Relaxed point defects in SrGa2S4 (Cccm)

Each is one defect in a periodic cell, named by the atoms that it adds and removes. Nearby atoms may have rearranged, and its site needn't be the most stable one. Unless it was free, the lattice is the bulk crystal's, which may come from another functional.

One interstitial H atom (Ga16HS32Sr8, charge +1), relaxed in r2SCAN:
57
Lattice="12.0447 0 0 6.0223 -10.5084 0 6.0223 0 -10.5656" pbc="T T T"
S 16.697 -9.626 -10.562
Ga 15.071 -8.031 -10.554
Ga 12.076 -7.75 -10.558
Ga 18.089 -7.761 -10.557
S 10.459 -6.156 -10.557
S 13.679 -4.357 -10.56
Ga 9.051 -2.475 -10.551
S 7.437 -0.905 -10.555
S 16.47 -6.179 -10.545
S 19.73 -4.351 -10.538
Ga 11.976 -2.911 -10.516
Ga 18.116 -2.775 -10.549
H 13.84 -0.136 -9.801
S 19.604 -8 -8.85
S 13.571 -7.891 -8.829
S 10.558 -2.607 -8.803
S 16.59 -2.639 -8.828
Sr 12.061 -10.489 -7.919
Sr 9.022 -5.279 -7.899
Sr 15.058 -5.263 -7.884
Sr 17.848 -10.455 -7.771
S 10.527 -7.879 -7.029
S 16.545 -7.84 -6.984
S 7.53 -2.623 -6.995
S 13.523 -2.573 -7.03
S 13.437 -9.573 -5.292
S 19.441 -9.582 -5.276
Ga 9.027 -8.012 -5.303
Ga 15.048 -7.986 -5.25
Ga 12.028 -7.721 -5.309
Ga 18.051 -7.719 -5.253
S 7.632 -6.15 -5.285
S 13.643 -6.137 -5.275
S 10.435 -4.336 -5.286
S 16.44 -4.321 -5.284
Ga 6.023 -2.749 -5.274
Ga 12.05 -2.747 -5.272
Ga 9.008 -2.507 -5.25
Ga 15.037 -2.47 -5.308
S 4.617 -0.896 -5.316
S 10.614 -0.911 -5.208
S 10.53 -7.86 -3.576
S 13.567 -2.605 -3.56
S 16.556 -7.857 -3.531
S 7.508 -2.619 -3.524
Sr 11.947 -10.436 -2.747
Sr 9.054 -5.289 -2.674
Sr 15.05 -5.239 -2.651
Sr 18.088 -10.492 -2.634
S 7.551 -7.887 -1.719
S 13.55 -7.869 -1.733
S 10.619 -2.705 -1.745
S 4.552 -2.611 -1.7
S 7.553 -0.968 -0.274
S 16.681 -9.598 -0.011
Ga 15.078 -7.996 -0.032
Ga 9.169 -2.632 -0.025

One interstitial H atom (Ga16HS32Sr8, atomic moments summing to 0.6 μB), loosely relaxed in r2SCAN:
57
Lattice="12.0447 0 0 6.0223 -10.5084 0 6.0223 0 -10.5656" pbc="T T T"
S 22.722 -9.518 -10.553
Ga 15.073 -8.027 -10.553
Ga 21.102 -7.92 -10.558
Ga 12.1 -7.676 -10.551
Ga 18.093 -7.744 -10.55
S 16.466 -6.173 -10.551
S 10.47 -6.096 -10.555
S 13.642 -4.377 -10.552
S 19.646 -4.369 -10.551
Ga 18.035 -2.784 -10.552
Ga 8.983 -2.5 -10.552
S 7.37 -0.916 -10.551
H 20.806 -10.46 -10.489
S 16.697 -9.608 -10.549
Ga 15.055 -2.583 -10.548
S 13.663 -0.775 -10.529
S 13.581 -7.889 -8.818
S 19.598 -7.881 -8.828
S 16.554 -2.66 -8.813
S 10.43 -2.648 -8.79
Sr 15.053 -5.272 -7.909
Sr 8.998 -5.244 -7.896
Sr 6.01 -0.004 -7.906
Sr 12.011 -0.037 -7.917
S 10.528 -7.888 -6.999
S 16.553 -7.9 -6.996
S 7.486 -2.633 -6.985
S 13.516 -2.64 -7.011
S 13.431 -9.609 -5.261
S 19.452 -9.609 -5.276
Ga 9.031 -8.026 -5.269
Ga 15.053 -8.025 -5.265
Ga 12.028 -7.758 -5.271
Ga 18.05 -7.757 -5.267
S 7.625 -6.176 -5.262
S 13.646 -6.176 -5.276
S 10.398 -4.347 -5.27
S 16.418 -4.346 -5.271
Ga 5.996 -2.768 -5.257
Ga 12.018 -2.768 -5.279
Ga 8.991 -2.496 -5.263
Ga 15.013 -2.492 -5.277
S 4.596 -0.913 -5.265
S 10.614 -0.915 -5.268
S 13.511 -2.63 -3.553
S 10.536 -7.9 -3.54
S 16.554 -7.883 -3.538
S 7.498 -2.64 -3.526
Sr 9.032 -5.272 -2.629
Sr 15.016 -5.242 -2.646
Sr 6.002 -0.037 -2.61
Sr 12.031 -0.005 -2.631
S 4.387 -2.643 -1.763
S 7.554 -7.887 -1.72
S 13.568 -7.874 -1.714
S 10.526 -2.659 -1.722
Ga 5.897 -2.836 -0.001
